Trigonal LiIrSe2 from first principles

LiIrSe2 was modelled from NaIrS2 (R-3m; itself a constructed crystal) by replacing Na by Li, then replacing S by Se.

How was it computed?
Our DFT code relaxed the cell in r2SCAN, with our DFT code's soft PAW datasets, plane waves to 500 eV, Gaussian smearing of 0.02 eV. A copy was also relaxed with the hybrid HSE06 (our DFT code) and PBEsol (our DFT code).

Computing times, on virtual CPUs of a shared AMD EPYC server
Method | k-points | One run
r2SCAN (our DFT code) | 9×9×9 | 32 s on 1 CPU
PBEsol (our DFT code) | 9×9×9 | 19 s on 1 CPU
r2SCAN+D3(BJ) (our DFT code) | 9×9×9 | 21 s on 1 CPU
DSH (VASP) | 5×5×5 | not given
HSE06 (our DFT code) | 4×4×4 | 27 s on 1 CPU
RPA@r2SCAN (VASP) | n/a | not given
One run is the wall time to compute the 4-atom cell from scratch, at fixed geometry with those k-points, plus any analysis of its bands, orbitals and charges, which differs between methods. One run of DSH (VASP) leaves out the run for its permittivity. Semilocal runs correct the energies, forces and stresses of HSE06 (our DFT code) for a coarse k-mesh, and a single run's time leaves them out. The RPA's time for a cell covers about twenty starts of its program, on the primitive cell and several k-meshes, which count as one run.

Spin-orbit coupling is left out of the properties listed below, though the crystal holds Ir. The HSE06 k-mesh is coarse, which can put its gap about 0.05 eV off.

Where are the atoms?
data_LiIrSe2
_symmetry_space_group_name_H-M 'R-3m'
_symmetry_Int_Tables_number 166
_cell_length_a 3.767
_cell_length_b 3.767
_cell_length_c 18.201
_cell_angle_alpha 90
_cell_angle_beta 90
_cell_angle_gamma 120
loop_
_atom_site_label
_atom_site_fract_x
_atom_site_fract_y
_atom_site_fract_z
Li1 0 0 0
Se1 0 0 0.2364
Ir1 0 0 0.5

What does the calculation predict?
Property | r2SCAN | HSE06 | PBEsol
Band gap (eV) | 1.08 | 1.77 | 0.69
Formation energy (eV/atom) | −0.683 | −0.744 | −0.562
Volume per atom (Å³) | 18.64 | 18.52 | 18.19
Bulk modulus (GPa) | n/a | 63 | 61
Harmonic-mean electron mass (m_e) | n/a | n/a | 0.323
Harmonic-mean hole mass (m_e) | 1.05 | 1.17 | 0.96

In r2SCAN the gap is indirect; the valence edge is mainly Ir d and Se p. r2SCAN+D3(BJ) in our DFT code disagrees on the harmonic-mean electron mass, giving 0.582 m_e.

What is known of its stability?
At 0 K, r2SCAN finds no imaginary vibration at the zone centre, though BEEF-vdW in the program VASP finds it unstable, with imaginary vibration at the zone centre (down to 138i cm⁻¹). The RPA's numerical error is about 5 meV per atom in a crystal with a clear gap and 15 in one without, or at times three times that, so it doesn't resolve smaller differences. In RPA@r2SCAN (VASP), at the r2SCAN geometry, this crystal's formation energy from the elements is −0.667 eV/atom.